Relaxed surfaces of NiAs2O4 (P42/mbc)

Miller indices refer to the conventional cell with roughly a = 8.2 Å, c = 5.6 Å. A slab's termination, or an adsorbate's site, needn't be the most stable one. Unless it was free, the lattice is the bulk crystal's, which may come from another functional.

A (110) slab with H2O added as an adsorbate (16 As, 2 H, 8 Ni and 33 O atoms), relaxed in r2SCAN+U with the first 20 atoms held:
59
Lattice="5.6417 0 0 0 11.6858 0 0 0 27.2487" pbc="T T F"
O 1.398 8.772 5.709
O 4.218 8.757 5.707
As 2.806 7.978 6.518
As 5.625 9.546 6.522
O 5.632 8.563 8.002
O 2.813 8.953 8.004
As 2.819 0.026 8.487
As 5.639 5.809 8.495
O 5.634 1.537 9.226
O 2.814 4.3 9.233
O 2.814 1.527 9.396
O 5.635 4.311 9.407
O 1.396 6.596 9.424
O 4.23 6.596 9.415
Ni 1.402 8.762 9.383
Ni 4.223 8.757 9.383
O 1.41 10.926 9.406
O 4.218 10.925 9.417
Ni 1.404 2.917 9.536
Ni 4.224 2.918 9.536
As 5.638 0.103 10.221
As 2.816 5.733 10.229
O 2.807 8.592 10.861
O 5.639 8.933 10.861
O 1.403 2.912 11.604
O 4.224 2.913 11.605
As 0.012 7.922 12.249
As 2.801 9.6 12.25
As 2.813 2.066 12.492
As 5.635 3.756 12.496
O 4.224 8.758 13.127
O 1.405 8.765 13.166
O 5.636 2.744 13.883
O 2.811 3.071 13.882
As 2.808 5.942 14.498
As 5.64 11.562 14.5
O 5.63 7.332 15.217
Ni 4.229 8.749 15.16
O 1.41 0.75 15.324
O 4.218 0.76 15.307
Ni 4.223 2.91 15.348
O 1.401 5.066 15.321
O 4.227 5.055 15.291
Ni 1.399 8.749 15.349
O 2.822 10.157 15.279
Ni 1.403 2.91 15.353
O 2.842 7.346 15.531
O 5.611 10.156 15.52
As 5.619 5.881 16.19
As 2.827 11.634 16.208
O 2.814 2.723 16.743
O 5.633 3.105 16.739
O 1.327 8.638 17.528
H 2.036 8.08 17.866
H 1.328 9.446 18.051
As 5.632 2.147 18.223
As 2.812 3.714 18.206
O 1.403 2.936 19.035
O 4.223 2.941 19.036

A (110) slab with NH3 added as an adsorbate (16 As, 3 H, 1 N, 8 Ni and 32 O atoms, net moment 2 μB), relaxed in r2SCAN+U with the first 20 atoms held:
60
Lattice="5.6417 0 0 0 11.6858 0 0 0 27.2487" pbc="T T F"
O 1.398 8.772 5.709
O 4.218 8.757 5.707
As 2.806 7.978 6.518
As 5.625 9.546 6.522
O 5.632 8.563 8.002
O 2.813 8.953 8.004
As 2.819 0.026 8.487
As 5.639 5.809 8.495
O 5.634 1.537 9.226
O 2.814 4.3 9.233
O 2.814 1.527 9.396
O 5.635 4.311 9.407
O 1.396 6.596 9.424
O 4.23 6.596 9.415
Ni 1.402 8.762 9.383
Ni 4.223 8.757 9.383
O 1.41 10.926 9.406
O 4.218 10.925 9.417
Ni 1.404 2.917 9.536
Ni 4.224 2.918 9.536
As 5.636 0.099 10.221
As 2.817 5.737 10.229
O 2.824 8.588 10.846
O 5.622 8.935 10.845
O 1.404 2.914 11.622
O 4.224 2.915 11.623
As 0.018 7.933 12.242
As 2.791 9.588 12.244
As 2.814 2.07 12.509
As 5.635 3.758 12.509
O 1.403 8.762 13.088
O 4.224 8.758 13.163
O 5.636 2.752 13.909
O 2.813 3.075 13.909
As 2.765 6.023 14.597
As 0.042 11.487 14.595
Ni 4.225 8.755 15.215
O 1.421 0.722 15.407
O 4.224 0.67 15.357
Ni 1.403 2.913 15.374
Ni 4.225 2.914 15.362
O 1.386 5.104 15.414
O 4.226 5.156 15.361
O 0.048 7.429 15.484
O 2.761 10.081 15.483
O 2.785 7.423 15.651
Ni 1.404 8.755 15.674
O 0.023 10.088 15.654
As 5.622 5.888 16.33
As 2.827 11.626 16.324
O 2.821 2.725 16.753
O 5.628 3.092 16.755
As 5.633 2.111 18.228
As 2.817 3.688 18.237
N 1.368 8.848 18.356
H 0.809 9.656 18.605
H 0.955 8.049 18.825
H 2.277 8.984 18.781
O 1.404 2.894 19.045
O 4.224 2.893 19.053

A (110) slab with NH3 added as an adsorbate (16 As, 3 H, 1 N, 8 Ni and 32 O atoms), relaxed in r2SCAN+U with the first 20 atoms held:
60
Lattice="5.6417 0 0 0 11.6858 0 0 0 27.2487" pbc="T T F"
O 1.398 8.772 5.709
O 4.218 8.757 5.707
As 2.806 7.978 6.518
As 5.625 9.546 6.522
O 5.632 8.563 8.002
O 2.813 8.953 8.004
As 2.819 0.026 8.487
As 5.639 5.809 8.495
O 5.634 1.537 9.226
O 2.814 4.3 9.233
O 2.814 1.527 9.396
O 5.635 4.311 9.407
O 1.396 6.596 9.424
O 4.23 6.596 9.415
Ni 1.402 8.762 9.383
Ni 4.223 8.757 9.383
O 1.41 10.926 9.406
O 4.218 10.925 9.417
Ni 1.404 2.917 9.536
Ni 4.224 2.918 9.536
As 5.637 0.102 10.221
As 2.816 5.733 10.229
O 2.805 8.591 10.862
O 5.641 8.932 10.862
O 1.404 2.916 11.6
O 4.224 2.916 11.602
As 0.017 7.924 12.254
As 2.788 9.593 12.257
As 2.813 2.07 12.488
As 5.636 3.762 12.487
O 4.224 8.758 13.126
O 1.404 8.755 13.178
O 5.638 2.752 13.875
O 2.81 3.079 13.876
As 2.801 5.955 14.498
As 0.004 11.56 14.49
Ni 4.224 8.756 15.144
O 1.411 0.756 15.316
O 4.219 0.77 15.276
Ni 1.403 2.913 15.343
Ni 4.225 2.913 15.335
O 1.395 5.071 15.326
O 4.229 5.058 15.287
O 5.629 7.347 15.286
O 2.819 10.165 15.283
O 2.851 7.346 15.533
Ni 1.404 8.756 15.478
O 5.596 10.168 15.528
As 5.611 5.863 16.201
As 2.837 11.652 16.195
O 2.816 2.72 16.731
O 5.632 3.097 16.734
N 1.391 8.806 17.634
H 0.836 9.6 17.937
H 2.315 8.918 18.035
H 0.997 7.975 18.062
As 5.635 2.114 18.2
As 2.815 3.682 18.212
O 1.403 2.893 19.027
O 4.224 2.889 19.029

A (110) slab (16 As, 8 Ni and 32 O atoms), relaxed in r2SCAN+U with the first 20 atoms held:
56
Lattice="5.6417 0 0 0 11.6858 0 0 0 27.2487" pbc="T T F"
O 1.398 8.772 5.709
O 4.218 8.757 5.707
As 2.806 7.978 6.518
As 5.625 9.546 6.522
O 5.632 8.563 8.002
O 2.813 8.953 8.004
As 2.819 0.026 8.487
As 5.639 5.809 8.495
O 5.634 1.537 9.226
O 2.814 4.3 9.233
O 2.814 1.527 9.396
O 5.635 4.311 9.407
O 1.396 6.596 9.424
O 4.23 6.596 9.415
Ni 1.402 8.762 9.383
Ni 4.223 8.757 9.383
O 1.41 10.926 9.406
O 4.218 10.925 9.417
Ni 1.404 2.917 9.536
Ni 4.224 2.918 9.536
As 5.637 0.105 10.222
As 2.816 5.731 10.23
O 2.813 8.597 10.859
O 5.634 8.926 10.859
O 1.404 2.915 11.605
O 4.225 2.914 11.606
As 5.634 7.917 12.244
As 2.814 9.603 12.247
As 2.815 2.073 12.501
As 5.635 3.759 12.501
O 1.403 8.759 13.141
O 4.224 8.759 13.141
O 5.636 2.752 13.888
O 2.815 3.079 13.888
As 2.814 5.946 14.523
As 5.635 11.57 14.521
Ni 1.402 8.758 15.21
Ni 4.223 8.758 15.21
O 1.408 0.75 15.334
O 4.217 0.75 15.328
O 1.397 5.08 15.332
O 4.23 5.081 15.335
O 5.634 7.366 15.342
O 2.812 10.15 15.341
Ni 1.404 2.915 15.365
Ni 4.225 2.915 15.365
O 2.813 7.377 15.52
O 5.633 10.14 15.519
As 5.635 5.87 16.256
As 2.814 11.648 16.254
O 2.815 2.715 16.744
O 5.635 3.11 16.745
As 5.631 2.125 18.224
As 2.811 3.693 18.227
O 1.403 2.901 19.038
O 4.224 2.913 19.039
